Relaxed surfaces of GeNiCu2 (P-3m1)

Miller indices refer to the conventional cell with roughly a = 5.1 Å, c = 6.3 Å. A slab's termination, or an adsorbate's site, needn't be the most stable one. Unless it was free, the lattice is the bulk crystal's, which may come from another functional.

A (0001) slab (12 Cu, 6 Ge and 6 Ni atoms), relaxed in RPBE:
24
Lattice="5.2256 0 0 -2.6128 4.5255 0 0 0 24.9659" pbc="T T F"
Cu 0 1.522 7.105
Ge 2.613 1.508 7.112
Cu -1.295 3.765 7.105
Cu 1.295 3.765 7.105
Ge 0 0 9.221
Ni 2.613 0.012 9.262
Ni 1.317 2.257 9.262
Ni 3.909 2.257 9.262
Ge 0 3.017 11.243
Cu 1.321 0.763 11.427
Cu 3.905 0.763 11.427
Cu 2.613 3 11.427
Cu 0 1.525 13.539
Cu -1.292 3.763 13.539
Cu 1.292 3.763 13.539
Ge 2.613 1.508 13.723
Ge 0 0 15.745
Ni -1.296 2.269 15.704
Ni 1.296 2.269 15.704
Ni 0 4.514 15.704
Cu 1.318 0.761 17.861
Cu 3.908 0.761 17.861
Ge 0 3.017 17.854
Cu 2.613 3.004 17.861

A (0001) slab with C added as an adsorbate (1 C, 36 Cu, 18 Ge and 18 Ni atoms), relaxed in RPBE with the first 36 atoms held:
73
Lattice="0 9.0509 0 -7.8383 4.5255 0 0 0 24.9659" pbc="T T F"
Ge -2.613 1.508 5.862
Cu 0 1.522 5.855
Cu -6.521 3.765 5.855
Cu -3.931 3.765 5.855
Cu -1.295 3.765 5.855
Ge -5.226 6.034 5.862
Cu -2.613 6.047 5.855
Ge 0 6.034 5.862
Cu -6.543 8.29 5.855
Cu -3.908 8.29 5.855
Cu -1.318 8.29 5.855
Cu -5.226 10.573 5.855
Ge 0 0 7.971
Ni -3.909 2.257 8.012
Ni -1.317 2.257 8.012
Ni -5.226 4.537 8.012
Ge -2.613 4.525 7.971
Ni 0 4.537 8.012
Ni -6.522 6.782 8.012
Ni -3.929 6.782 8.012
Ni -1.296 6.782 8.012
Ge -5.226 9.051 7.971
Ni -2.613 9.063 8.012
Ni -6.542 11.308 8.012
Ge -5.226 3.017 9.993
Ge 0 3.017 9.993
Ge -2.613 7.542 9.993
Cu -1.321 0.763 10.177
Cu -2.613 3 10.177
Cu -6.518 5.288 10.177
Cu -3.934 5.288 10.177
Cu -1.292 5.288 10.177
Cu -5.226 7.526 10.177
Cu 0 7.526 10.177
Cu -6.546 9.813 10.177
Cu -3.905 9.813 10.177
Cu -0.006 1.512 12.3
Cu -6.496 3.751 12.285
Cu -3.923 3.771 12.29
Cu -1.305 3.765 12.301
Cu -2.611 6.077 12.279
Cu -6.569 8.273 12.279
Cu -3.913 8.299 12.301
Cu -1.312 8.3 12.3
Cu -5.227 10.563 12.29
Ge -2.614 1.509 12.41
Ge -5.225 6.034 12.51
Ge 0 6.033 12.51
Ni -3.918 2.262 14.47
Ni -1.314 2.261 14.497
Ge -7.774 4.489 14.512
Ni -5.204 4.505 14.476
Ni -0.022 4.502 14.473
Ge -2.612 4.601 14.508
Ni -6.56 6.778 14.468
Ni -3.91 6.819 14.473
Ni -1.312 6.818 14.468
Ge -5.29 9.013 14.508
Ni -2.615 9.059 14.497
Ni -6.504 11.306 14.476
C -2.629 1.518 15.651
Cu -6.53 5.306 16.642
Cu -3.942 5.267 16.639
Cu -1.287 5.264 16.64
Cu -5.203 7.534 16.64
Cu -0.022 7.527 16.642
Cu -6.533 9.832 16.639
Ge -5.275 3.045 16.69
Ge -2.613 7.476 16.688
Ge -7.781 7.576 16.688
Cu -1.24 0.716 16.8
Cu -2.619 3.089 16.842
Cu -3.984 9.774 16.842

A (0001) slab with C added as an adsorbate (1 C, 36 Cu, 18 Ge and 18 Ni atoms), relaxed in RPBE with the first 36 atoms held:
73
Lattice="0 9.0509 0 -7.8383 4.5255 0 0 0 24.9659" pbc="T T F"
Ge -2.613 1.508 5.862
Cu 0 1.522 5.855
Cu -6.521 3.765 5.855
Cu -3.931 3.765 5.855
Cu -1.295 3.765 5.855
Ge -5.226 6.034 5.862
Cu -2.613 6.047 5.855
Ge 0 6.034 5.862
Cu -6.543 8.29 5.855
Cu -3.908 8.29 5.855
Cu -1.318 8.29 5.855
Cu -5.226 10.573 5.855
Ge 0 0 7.971
Ni -3.909 2.257 8.012
Ni -1.317 2.257 8.012
Ni -5.226 4.537 8.012
Ge -2.613 4.525 7.971
Ni 0 4.537 8.012
Ni -6.522 6.782 8.012
Ni -3.929 6.782 8.012
Ni -1.296 6.782 8.012
Ge -5.226 9.051 7.971
Ni -2.613 9.063 8.012
Ni -6.542 11.308 8.012
Ge -5.226 3.017 9.993
Ge 0 3.017 9.993
Ge -2.613 7.542 9.993
Cu -1.321 0.763 10.177
Cu -2.613 3 10.177
Cu -6.518 5.288 10.177
Cu -3.934 5.288 10.177
Cu -1.292 5.288 10.177
Cu -5.226 7.526 10.177
Cu 0 7.526 10.177
Cu -6.546 9.813 10.177
Cu -3.905 9.813 10.177
Cu -0.033 1.517 12.319
Cu -3.951 3.745 12.288
Cu -1.316 3.738 12.315
Cu -2.631 6.026 12.29
Cu -6.545 8.288 12.258
Cu -3.901 8.284 12.275
Cu -1.344 8.282 12.29
Cu -5.228 10.58 12.276
Cu -6.547 12.811 12.292
Ge -5.231 5.993 12.439
Ge -0.037 6.054 12.432
Ge -2.574 1.53 12.577
Ni -0.014 4.531 14.396
Ni -6.535 6.775 14.404
Ni -3.953 6.767 14.433
Ge -5.163 9.083 14.433
Ni -6.565 11.293 14.433
Ni -3.934 2.274 14.468
Ni -5.299 4.476 14.474
Ge -2.696 4.498 14.524
Ni -1.386 6.743 14.472
Ni -2.606 9.028 14.468
Ge -0.062 8.992 14.526
Ni -1.209 2.323 14.8
C -7.48 7.76 15.741
Cu -5.402 7.453 16.54
Cu -6.69 9.692 16.535
Cu -4.083 5.243 16.621
Ge -2.752 7.439 16.608
Cu -0.11 7.407 16.618
Cu -4.041 9.727 16.619
Ge -5.376 11.988 16.61
Cu -2.831 2.929 16.739
Cu -6.685 5.191 16.658
Cu -1.45 5.174 16.655
Cu -1.487 9.646 16.735
Ge -0.41 2.754 17.528

A (0001) slab with C added as an adsorbate (1 C, 36 Cu, 18 Ge and 18 Ni atoms), relaxed in RPBE with the first 36 atoms held:
73
Lattice="0 9.0509 0 -7.8383 4.5255 0 0 0 24.9659" pbc="T T F"
Ge -2.613 1.508 5.862
Cu 0 1.522 5.855
Cu -6.521 3.765 5.855
Cu -3.931 3.765 5.855
Cu -1.295 3.765 5.855
Ge -5.226 6.034 5.862
Cu -2.613 6.047 5.855
Ge 0 6.034 5.862
Cu -6.543 8.29 5.855
Cu -3.908 8.29 5.855
Cu -1.318 8.29 5.855
Cu -5.226 10.573 5.855
Ge 0 0 7.971
Ni -3.909 2.257 8.012
Ni -1.317 2.257 8.012
Ni -5.226 4.537 8.012
Ge -2.613 4.525 7.971
Ni 0 4.537 8.012
Ni -6.522 6.782 8.012
Ni -3.929 6.782 8.012
Ni -1.296 6.782 8.012
Ge -5.226 9.051 7.971
Ni -2.613 9.063 8.012
Ni -6.542 11.308 8.012
Ge -5.226 3.017 9.993
Ge 0 3.017 9.993
Ge -2.613 7.542 9.993
Cu -1.321 0.763 10.177
Cu -2.613 3 10.177
Cu -6.518 5.288 10.177
Cu -3.934 5.288 10.177
Cu -1.292 5.288 10.177
Cu -5.226 7.526 10.177
Cu 0 7.526 10.177
Cu -6.546 9.813 10.177
Cu -3.905 9.813 10.177
Cu -6.513 3.761 12.27
Cu -3.932 3.758 12.292
Cu -1.293 3.758 12.29
Cu -2.619 6.046 12.28
Cu -7.837 6.056 12.292
Cu -6.548 8.287 12.287
Cu -3.908 8.281 12.29
Cu -1.328 8.288 12.269
Cu -5.217 10.574 12.277
Ge -2.591 1.512 12.503
Ge -5.248 6.036 12.499
Ge -0.001 6.039 12.468
Ni -3.905 2.26 14.447
Ni -0.01 4.552 14.437
Ni -3.927 6.771 14.444
Ni -1.327 6.809 14.422
Ni -6.506 11.323 14.422
Ge 0 0.018 14.452
Ni -1.266 2.275 14.52
Ni -5.248 4.503 14.457
Ge -2.623 4.522 14.486
Ni -6.56 6.825 14.512
Ni -2.609 9.024 14.454
Ge -5.216 9.055 14.48
Cu -7.837 12.038 16.518
Ge -5.179 2.998 16.579
Cu -2.62 3 16.617
Cu -3.913 5.264 16.606
Cu -1.327 5.354 16.606
Cu -5.206 7.532 16.608
Ge -2.665 7.51 16.573
Cu -3.937 9.8 16.603
Cu -6.51 9.883 16.611
Cu -6.445 5.224 16.669
Ge -7.823 7.803 16.683
Cu -1.42 9.729 16.666
C -0.031 1.586 17.58

A (0001) slab with CH3 added as an adsorbate (1 C, 36 Cu, 18 Ge, 3 H and 18 Ni atoms), relaxed in RPBE with the first 36 atoms held:
76
Lattice="0 9.0509 0 -7.8383 4.5255 0 0 0 24.9659" pbc="T T F"
Ge -2.613 1.508 5.862
Cu 0 1.522 5.855
Cu -6.521 3.765 5.855
Cu -3.931 3.765 5.855
Cu -1.295 3.765 5.855
Ge -5.226 6.034 5.862
Cu -2.613 6.047 5.855
Ge 0 6.034 5.862
Cu -6.543 8.29 5.855
Cu -3.908 8.29 5.855
Cu -1.318 8.29 5.855
Cu -5.226 10.573 5.855
Ge 0 0 7.971
Ni -3.909 2.257 8.012
Ni -1.317 2.257 8.012
Ni -5.226 4.537 8.012
Ge -2.613 4.525 7.971
Ni 0 4.537 8.012
Ni -6.522 6.782 8.012
Ni -3.929 6.782 8.012
Ni -1.296 6.782 8.012
Ge -5.226 9.051 7.971
Ni -2.613 9.063 8.012
Ni -6.542 11.308 8.012
Ge -5.226 3.017 9.993
Ge 0 3.017 9.993
Ge -2.613 7.542 9.993
Cu -1.321 0.763 10.177
Cu -2.613 3 10.177
Cu -6.518 5.288 10.177
Cu -3.934 5.288 10.177
Cu -1.292 5.288 10.177
Cu -5.226 7.526 10.177
Cu 0 7.526 10.177
Cu -6.546 9.813 10.177
Cu -3.905 9.813 10.177
Cu 0 1.527 12.277
Cu -6.516 3.762 12.277
Cu -3.94 3.772 12.297
Cu -1.297 3.753 12.297
Cu -2.602 6.052 12.297
Cu -6.542 8.278 12.297
Cu -3.898 8.297 12.297
Cu -1.322 8.287 12.277
Cu -5.237 10.577 12.297
Ge -2.605 1.504 12.468
Ge -5.233 6.03 12.468
Ge 0 6.043 12.468
Ge 0 0 14.438
Ni -3.915 2.261 14.426
Ni 0 4.53 14.426
Ni -3.923 6.786 14.426
Ni -1.279 2.236 14.484
Ni -5.262 4.516 14.484
Ge -2.613 4.525 14.477
Ni -6.559 6.761 14.484
Ni -1.296 6.825 14.484
Ni -2.576 9.041 14.484
Ge -5.226 9.051 14.477
Ni -6.542 11.35 14.484
Ge -5.149 2.973 16.535
Ge 0 3.105 16.535
Ge -2.689 7.498 16.535
Cu -2.575 2.998 16.593
Cu -3.954 5.256 16.593
Cu -1.309 5.322 16.593
Cu -5.264 7.524 16.593
Cu -6.529 9.847 16.593
Cu -3.884 9.782 16.593
Cu -1.287 0.743 16.679
Cu -6.551 5.269 16.679
Cu 0 7.565 16.679
C 0 0 18.384
H -0.884 0.51 18.812
H -6.955 5.036 18.812
H 0 8.031 18.812

A (0001) slab with CH3 added as an adsorbate (1 C, 36 Cu, 18 Ge, 3 H and 18 Ni atoms), relaxed in RPBE with the first 36 atoms held:
76
Lattice="0 9.0509 0 -7.8383 4.5255 0 0 0 24.9659" pbc="T T F"
Ge -2.613 1.508 5.862
Cu 0 1.522 5.855
Cu -6.521 3.765 5.855
Cu -3.931 3.765 5.855
Cu -1.295 3.765 5.855
Ge -5.226 6.034 5.862
Cu -2.613 6.047 5.855
Ge 0 6.034 5.862
Cu -6.543 8.29 5.855
Cu -3.908 8.29 5.855
Cu -1.318 8.29 5.855
Cu -5.226 10.573 5.855
Ge 0 0 7.971
Ni -3.909 2.257 8.012
Ni -1.317 2.257 8.012
Ni -5.226 4.537 8.012
Ge -2.613 4.525 7.971
Ni 0 4.537 8.012
Ni -6.522 6.782 8.012
Ni -3.929 6.782 8.012
Ni -1.296 6.782 8.012
Ge -5.226 9.051 7.971
Ni -2.613 9.063 8.012
Ni -6.542 11.308 8.012
Ge -5.226 3.017 9.993
Ge 0 3.017 9.993
Ge -2.613 7.542 9.993
Cu -1.321 0.763 10.177
Cu -2.613 3 10.177
Cu -6.518 5.288 10.177
Cu -3.934 5.288 10.177
Cu -1.292 5.288 10.177
Cu -5.226 7.526 10.177
Cu 0 7.526 10.177
Cu -6.546 9.813 10.177
Cu -3.905 9.813 10.177
Cu -0.001 1.528 12.296
Cu -6.525 3.767 12.272
Cu -3.935 3.761 12.296
Cu -1.29 3.761 12.296
Cu -2.613 6.043 12.272
Cu -6.539 8.292 12.272
Cu -3.902 8.288 12.296
Cu -1.323 8.288 12.296
Cu -5.225 10.579 12.296
Ge -5.226 6.034 12.442
Ge 0 6.034 12.442
Ge -2.613 1.508 12.498
Ni -5.273 4.526 14.425
Ni -3.895 6.747 14.425
Ni -1.33 6.747 14.425
Ni -6.508 6.83 14.425
Ni -7.79 9.051 14.425
Ni -6.556 11.355 14.425
Ge -0.056 0.032 14.535
Ni -3.938 2.274 14.477
Ni -1.287 2.274 14.477
Ge -2.613 4.461 14.535
Ni -2.613 9.029 14.477
Ge -5.17 9.083 14.535
Ge -5.286 3.052 16.537
Ge -2.613 7.473 16.537
Ge -7.778 7.577 16.537
Cu -3.948 5.249 16.588
Cu -1.278 5.249 16.588
Cu -6.544 5.32 16.588
Cu -5.184 7.533 16.588
Cu -0.041 7.533 16.588
Cu -6.52 9.845 16.588
Cu -1.348 0.778 16.742
Cu -2.613 2.969 16.742
Cu -3.878 9.829 16.742
C -2.613 1.508 18.52
H -1.728 0.998 18.936
H -2.613 2.53 18.936
H -3.498 10.049 18.936

A (0001) slab (36 Cu, 18 Ge and 18 Ni atoms), relaxed in RPBE with the first 36 atoms held:
72
Lattice="0 9.0509 0 -7.8383 4.5255 0 0 0 24.9659" pbc="T T F"
Ge -2.613 1.508 5.862
Cu 0 1.522 5.855
Cu -6.521 3.765 5.855
Cu -3.931 3.765 5.855
Cu -1.295 3.765 5.855
Ge -5.226 6.034 5.862
Cu -2.613 6.047 5.855
Ge 0 6.034 5.862
Cu -6.543 8.29 5.855
Cu -3.908 8.29 5.855
Cu -1.318 8.29 5.855
Cu -5.226 10.573 5.855
Ge 0 0 7.971
Ni -3.909 2.257 8.012
Ni -1.317 2.257 8.012
Ni -5.226 4.537 8.012
Ge -2.613 4.525 7.971
Ni 0 4.537 8.012
Ni -6.522 6.782 8.012
Ni -3.929 6.782 8.012
Ni -1.296 6.782 8.012
Ge -5.226 9.051 7.971
Ni -2.613 9.063 8.012
Ni -6.542 11.308 8.012
Ge -5.226 3.017 9.993
Ge 0 3.017 9.993
Ge -2.613 7.542 9.993
Cu -1.321 0.763 10.177
Cu -2.613 3 10.177
Cu -6.518 5.288 10.177
Cu -3.934 5.288 10.177
Cu -1.292 5.288 10.177
Cu -5.226 7.526 10.177
Cu 0 7.526 10.177
Cu -6.546 9.813 10.177
Cu -3.905 9.813 10.177
Cu 0 1.526 12.285
Cu -6.516 3.763 12.286
Cu -3.934 3.762 12.286
Cu -1.291 3.762 12.285
Cu -2.612 6.052 12.286
Cu -6.548 8.288 12.285
Cu -3.904 8.288 12.286
Cu -1.322 8.288 12.286
Cu -5.226 10.577 12.286
Ge -2.614 1.508 12.465
Ge -5.225 6.034 12.465
Ge 0 6.035 12.465
Ni -3.928 2.268 14.45
Ni -1.298 2.267 14.446
Ni -5.226 4.515 14.45
Ni 0 4.516 14.446
Ni -6.54 6.794 14.446
Ni -3.91 6.794 14.45
Ni -1.316 6.794 14.45
Ni -2.613 9.04 14.45
Ni -6.523 11.319 14.45
Ge 0 -0.001 14.479
Ge -2.614 4.526 14.479
Ge -5.225 9.052 14.479
Cu -1.316 0.762 16.596
Ge -5.226 3.017 16.592
Cu -2.611 3.005 16.596
Ge 0 3.017 16.59
Cu -6.522 5.288 16.596
Cu -3.931 5.287 16.596
Cu -1.295 5.284 16.596
Cu -5.227 7.531 16.596
Ge -2.613 7.543 16.592
Cu 0 7.529 16.596
Cu -6.544 9.81 16.596
Cu -3.907 9.812 16.596
